Relaxed structures from a DFT study of Bi on Sn's site in free-standing monolayer 1T-SnSe2

They can include metastable forms and reference structures, such as a clean host or a free molecule. Learned potentials proposed many of the starting structures, and made any amorphous part.

A slab (BiSe72Sn35, charge +2, net moment 1 μB), relaxed in rev-vdW-DF2:
108
Lattice="23.0873 0 0 -11.5437 19.9942 0 0 0 19" pbc="T T F"
Se 21.005 1.144 7.618
Se 17.287 1.086 7.749
Se 2.177 1.229 7.669
Se 0.01 4.466 7.683
Se 3.907 4.523 7.735
Se 15.378 4.459 7.748
Se 19.203 4.476 7.7
Se -7.508 17.987 7.685
Se 5.832 1.127 7.768
Se 9.648 1.137 7.751
Se 13.468 1.122 7.757
Se 7.725 4.488 7.754
Se 11.551 4.474 7.764
Se -1.941 7.804 7.753
Se 1.933 7.809 7.767
Se 5.797 7.84 7.796
Se 9.622 7.817 7.805
Se 13.456 7.808 7.796
Se 17.304 7.79 7.77
Se -3.871 11.137 7.81
Se -0.008 11.124 7.801
Se 3.855 11.136 7.841
Se 15.384 11.099 7.828
Se 13.373 14.099 7.821
Se -1.95 14.444 7.81
Se 1.923 14.437 7.824
Se -3.84 17.786 7.771
Se -0.002 17.78 7.768
Se 3.84 17.753 7.798
Se 7.718 11.191 7.893
Se 11.52 11.17 7.897
Se 5.794 14.444 7.93
Se -5.832 14.479 7.875
Se -9.597 16.817 7.872
Se 7.727 17.682 7.921
Se 9.696 14.611 8.106
Bi 0.027 0.007 9.112
Sn 21.133 3.36 9.234
Sn 17.301 3.338 9.33
Sn 1.959 3.409 9.271
Sn -0.008 6.683 9.327
Sn 7.763 0.047 9.365
Sn 11.558 0.025 9.363
Sn 15.364 0.019 9.375
Sn 19.198 0.015 9.358
Sn 13.469 3.348 9.364
Sn 5.824 3.407 9.355
Sn 9.643 3.362 9.365
Sn 3.857 6.703 9.374
Sn 7.708 6.688 9.389
Sn 11.547 6.671 9.393
Sn 15.394 6.66 9.375
Sn 19.234 6.664 9.351
Sn -1.927 9.998 9.392
Sn 1.906 10.002 9.407
Sn 5.75 9.999 9.447
Sn 13.471 9.966 9.447
Sn 17.327 9.965 9.413
Sn -3.833 13.322 9.435
Sn -0.014 13.329 9.415
Sn -5.656 16.69 9.444
Sn -1.896 16.677 9.386
Sn 1.889 16.671 9.399
Sn 3.948 0.169 9.46
Sn 9.605 9.973 9.47
Sn 15.411 13.245 9.458
Sn 3.804 13.325 9.473
Sn 5.656 16.677 9.482
Sn 7.62 13.289 9.59
Sn 11.514 13.251 9.637
Sn 9.298 16.586 9.838
Sn -9.604 16.749 10.537
Se -0.008 2.149 10.8
Se 19.27 2.239 10.911
Se -1.903 5.508 10.912
Se 1.896 5.537 10.936
Se 11.55 2.238 10.97
Se 15.402 2.243 10.963
Se 7.707 2.261 10.969
Se 3.868 2.35 10.986
Se 17.328 5.538 10.955
Se 5.782 5.586 10.982
Se 9.625 5.569 10.987
Se 13.476 5.561 10.98
Se -3.837 8.86 10.992
Se -0.015 8.866 10.983
Se 3.818 8.868 11.018
Se 7.684 8.888 11.042
Se 11.55 8.883 11.043
Se 15.404 8.864 11.018
Se -5.75 12.206 11.046
Se -1.928 12.209 11.023
Se 1.884 12.208 11.04
Se -3.813 15.562 11.037
Se -0.021 15.562 11.009
Se -5.707 18.931 10.993
Se -1.905 18.905 10.974
Se 1.913 18.901 10.982
Se 5.75 18.92 11.007
Se 9.574 18.878 11.038
Se 5.697 12.171 11.114
Se 13.51 12.174 11.119
Se 3.768 15.561 11.065
Se 9.574 12.201 11.171
Se -7.508 15.462 11.188
Se 7.482 15.464 11.288
Se -9.455 19.162 11.264
Se 11.436 15.479 11.382

A slab (BiSe72Sn35, charge +1), relaxed in rev-vdW-DF2:
108
Lattice="23.0873 0 0 -11.5437 19.9942 0 0 0 19" pbc="T T F"
Se -9.802 17.663 7.53
Se -7.466 18.027 7.701
Se 20.96 1.184 7.807
Se 2.146 1.305 7.793
Se 5.88 1.216 7.938
Se 0.012 4.489 7.918
Se 9.653 1.133 7.969
Se 13.466 1.121 7.986
Se 17.281 1.084 7.975
Se 7.737 4.506 8.009
Se 11.56 4.474 8.031
Se 15.385 4.461 8.017
Se 19.208 4.487 7.961
Se 3.92 4.552 7.967
Se -1.937 7.802 8.02
Se 1.933 7.811 8.017
Se -1.954 14.427 8.045
Se 1.921 14.422 8.043
Se 3.832 17.744 8.002
Se -3.891 17.767 7.962
Se -0.019 17.766 7.977
Se 5.81 7.835 8.051
Se 9.638 7.812 8.091
Se 13.47 7.81 8.111
Se 17.301 7.794 8.07
Se -3.876 11.105 8.092
Se -0.014 11.114 8.051
Se 3.858 11.122 8.074
Se 7.734 11.155 8.135
Se -5.82 14.404 8.126
Se 5.794 14.428 8.133
Se 7.734 17.668 8.106
Se 11.531 11.127 8.198
Se 15.387 11.096 8.168
Se 13.444 14.32 8.306
Se 9.69 14.543 8.293
Bi -11.444 19.99 9.27
Sn 7.737 0.039 9.548
Sn 19.235 0.008 9.549
Sn 3.939 0.123 9.499
Sn 21.156 3.331 9.467
Sn 1.968 3.393 9.489
Sn 11.552 0.014 9.575
Sn 15.375 0.009 9.59
Sn 13.475 3.333 9.616
Sn 17.318 3.323 9.579
Sn 5.818 3.393 9.586
Sn 9.638 3.351 9.609
Sn 19.242 6.649 9.624
Sn -0.002 6.667 9.58
Sn 3.862 6.695 9.62
Sn 1.913 9.996 9.649
Sn -0.011 13.324 9.647
Sn -1.919 16.667 9.595
Sn 1.888 16.662 9.604
Sn 15.401 6.649 9.671
Sn 7.713 6.68 9.658
Sn 11.554 6.661 9.683
Sn -1.922 9.984 9.659
Sn 5.762 9.994 9.687
Sn 17.327 9.957 9.724
Sn -3.838 13.307 9.688
Sn 3.816 13.32 9.687
Sn -5.694 16.637 9.66
Sn 5.674 16.672 9.67
Sn 9.62 9.969 9.751
Sn 13.475 9.971 9.782
Sn 15.417 13.245 9.814
Sn 7.646 13.285 9.787
Sn 11.532 13.247 9.887
Sn 13.422 16.518 9.979
Sn 9.331 16.565 10.02
Se 0.015 2.148 11.013
Se 19.272 2.22 11.14
Se 3.869 2.254 11.144
Se -9.42 18.909 11.136
Se -5.741 18.929 11.124
Se 7.714 2.236 11.191
Se 11.547 2.214 11.203
Se 15.406 2.22 11.201
Se -1.891 5.488 11.161
Se 1.915 5.521 11.172
Se 17.335 5.513 11.228
Se 5.779 5.565 11.231
Se 0.002 8.859 11.236
Se -0.025 15.565 11.22
Se -1.922 18.891 11.166
Se 1.913 18.889 11.188
Se 5.768 18.906 11.2
Se 9.6 18.883 11.191
Se 9.625 5.545 11.255
Se 13.478 5.528 11.258
Se -3.818 8.842 11.274
Se 15.416 8.844 11.331
Se 3.827 8.869 11.259
Se 7.677 8.877 11.304
Se 11.542 8.858 11.346
Se -1.915 12.209 11.271
Se 1.897 12.211 11.267
Se 5.71 12.18 11.328
Se -7.63 15.582 11.329
Se -3.827 15.567 11.258
Se 3.777 15.563 11.263
Se -5.719 12.191 11.353
Se 9.567 12.196 11.413
Se 13.486 12.168 11.459
Se 7.492 15.469 11.47
Se 11.479 15.59 11.464

A slab (BiSe72Sn35, net moment 1 μB), relaxed in rev-vdW-DF2:
108
Lattice="23.0873 0 0 -11.5437 19.9942 0 0 0 19" pbc="T T F"
Se 5.79 1.113 7.904
Se 9.627 1.114 7.907
Se 13.461 1.115 7.907
Se 17.298 1.115 7.903
Se 2.031 1.17 7.854
Se 21.055 1.171 7.856
Se 0 4.45 7.894
Se 7.701 4.446 7.909
Se 11.543 4.445 7.913
Se 15.385 4.446 7.91
Se 3.861 4.456 7.902
Se 19.227 4.454 7.901
Se -1.925 7.778 7.894
Se 1.925 7.779 7.894
Se 5.779 7.779 7.904
Se 9.621 7.775 7.912
Se 13.466 7.775 7.913
Se 17.308 7.779 7.904
Se -3.851 11.107 7.894
Se 0 11.107 7.889
Se 3.851 11.107 7.895
Se 7.697 11.101 7.905
Se 11.544 11.102 7.91
Se 15.391 11.101 7.905
Se -5.77 14.439 7.897
Se -1.925 14.441 7.89
Se 1.926 14.442 7.891
Se 5.77 14.438 7.897
Se 9.616 14.424 7.904
Se 13.472 14.424 7.904
Se 11.545 17.65 7.858
Se -7.69 17.768 7.901
Se -3.843 17.772 7.897
Se 0.001 17.776 7.897
Se 3.846 17.772 7.898
Se 7.691 17.769 7.899
Sn 3.877 0.001 9.502
Sn 7.709 0 9.504
Sn 11.544 -0.001 9.505
Sn 15.379 0.001 9.504
Sn 19.211 0.001 9.501
Sn 5.778 3.336 9.508
Sn 9.622 3.333 9.513
Sn 13.465 3.334 9.513
Sn 17.308 3.337 9.508
Sn -1.937 3.355 9.498
Sn 1.937 3.356 9.496
Sn -3.854 6.674 9.5
Sn 0 6.671 9.492
Sn 3.854 6.676 9.501
Sn 7.697 6.666 9.511
Sn 11.543 6.665 9.516
Sn 15.389 6.666 9.512
Sn -5.771 9.997 9.502
Sn -1.924 9.998 9.491
Sn 1.924 9.999 9.491
Sn 5.771 9.997 9.502
Sn 9.619 9.994 9.512
Sn 13.468 9.994 9.512
Sn -7.688 13.319 9.503
Sn -3.845 13.328 9.492
Sn 0 13.329 9.487
Sn 3.846 13.328 9.493
Sn 7.69 13.318 9.504
Sn 11.544 13.32 9.51
Sn -9.605 16.634 9.504
Sn 9.602 16.637 9.502
Sn -5.765 16.66 9.496
Sn -1.922 16.661 9.493
Sn 1.922 16.661 9.494
Sn 5.765 16.658 9.496
Bi -11.542 19.991 9.499
Se 3.852 2.225 11.103
Se 7.698 2.223 11.109
Se 11.544 2.218 11.111
Se 15.389 2.224 11.11
Se 19.235 2.225 11.104
Se 0.002 2.349 11.141
Se -1.928 5.568 11.098
Se 1.928 5.568 11.098
Se 5.774 5.556 11.107
Se 9.618 5.554 11.113
Se 13.468 5.554 11.114
Se 17.313 5.556 11.108
Se -3.846 8.893 11.099
Se 0 8.89 11.092
Se 3.846 8.894 11.099
Se 7.692 8.888 11.109
Se 11.544 8.887 11.114
Se 15.395 8.888 11.109
Se -5.764 12.215 11.1
Se -1.922 12.219 11.09
Se 1.922 12.22 11.09
Se 5.764 12.215 11.1
Se 9.619 12.215 11.11
Se 13.469 12.216 11.109
Se -7.684 15.539 11.103
Se -3.844 15.548 11.095
Se 0 15.548 11.092
Se 3.844 15.549 11.096
Se 7.683 15.537 11.102
Se 11.543 15.545 11.105
Se -9.511 18.821 11.146
Se 9.511 18.82 11.145
Se -5.756 18.879 11.103
Se -1.918 18.878 11.102
Se 1.919 18.878 11.102
Se 5.757 18.88 11.101

A slab (BiSe72Sn35, charge -1), relaxed in rev-vdW-DF2:
108
Lattice="23.0873 0 0 -11.5437 19.9942 0 0 0 19" pbc="T T F"
Se 2.077 1.197 7.844
Se 21.01 1.198 7.842
Se 11.544 17.597 7.845
Se 5.794 1.109 7.908
Se 9.629 1.111 7.902
Se 13.457 1.111 7.899
Se 17.294 1.108 7.904
Se 7.699 4.444 7.906
Se 11.543 4.44 7.905
Se 15.388 4.444 7.902
Se 0.001 4.458 7.89
Se 3.858 4.461 7.906
Se 19.231 4.461 7.904
Se -1.918 7.789 7.888
Se 1.919 7.789 7.889
Se 5.779 7.783 7.9
Se 9.618 7.776 7.905
Se 13.469 7.776 7.904
Se 17.309 7.783 7.898
Se -3.848 11.107 7.892
Se 0 11.11 7.891
Se 3.849 11.107 7.891
Se 7.692 11.098 7.9
Se 11.544 11.104 7.905
Se 15.395 11.098 7.9
Se -5.757 14.438 7.892
Se -1.922 14.439 7.893
Se 1.922 14.439 7.891
Se 5.758 14.437 7.889
Se 9.609 14.422 7.906
Se 13.48 14.422 7.907
Se -7.681 17.764 7.894
Se -3.839 17.761 7.892
Se -0.001 17.772 7.893
Se 3.839 17.76 7.889
Se 7.683 17.764 7.89
Bi 0.001 -0.002 9.503
Sn 3.857 -0.001 9.501
Sn 7.704 -0.001 9.5
Sn 11.544 -0.001 9.498
Sn 15.384 -0.001 9.496
Sn 19.232 -0.001 9.499
Sn -1.928 3.338 9.498
Sn 1.928 3.339 9.499
Sn 5.769 3.33 9.509
Sn 9.618 3.331 9.506
Sn 13.469 3.331 9.504
Sn 17.318 3.331 9.505
Sn -3.852 6.67 9.495
Sn 0 6.66 9.487
Sn 3.852 6.671 9.497
Sn 7.694 6.663 9.505
Sn 11.544 6.664 9.504
Sn 15.393 6.663 9.503
Sn -5.772 9.996 9.496
Sn -1.923 9.994 9.488
Sn 1.924 9.994 9.488
Sn 5.772 9.996 9.496
Sn 9.62 9.998 9.505
Sn 13.468 9.998 9.504
Sn -7.692 13.322 9.499
Sn -3.849 13.329 9.49
Sn 0 13.329 9.489
Sn 3.849 13.33 9.488
Sn 7.692 13.322 9.497
Sn 11.544 13.332 9.508
Sn -9.615 16.653 9.501
Sn -5.774 16.662 9.491
Sn -1.925 16.662 9.491
Sn 1.926 16.662 9.489
Sn 5.774 16.662 9.487
Sn 9.614 16.654 9.499
Se 3.862 2.229 11.108
Se 7.706 2.232 11.107
Se 11.544 2.221 11.102
Se 15.382 2.233 11.103
Se 19.224 2.229 11.105
Se -1.937 5.573 11.088
Se 1.936 5.573 11.09
Se 5.787 5.557 11.106
Se 9.622 5.555 11.102
Se 13.466 5.554 11.101
Se 17.301 5.556 11.102
Se -3.852 8.895 11.092
Se 0 8.889 11.088
Se 3.852 8.896 11.094
Se 7.696 8.886 11.101
Se 11.544 8.883 11.102
Se 15.392 8.885 11.1
Se -5.765 12.209 11.094
Se -1.925 12.216 11.088
Se 1.926 12.217 11.088
Se 5.765 12.21 11.094
Se 9.624 12.203 11.105
Se 13.463 12.203 11.105
Se -7.685 15.53 11.093
Se -3.844 15.548 11.092
Se 3.845 15.548 11.089
Se 7.685 15.53 11.09
Se 11.543 15.534 11.107
Se 0.001 15.552 11.089
Se -5.749 18.883 11.093
Se -1.912 18.881 11.096
Se 1.914 18.881 11.094
Se 5.749 18.883 11.089
Se 0 2.402 11.157
Se -9.466 18.794 11.158
Se 9.465 18.793 11.157
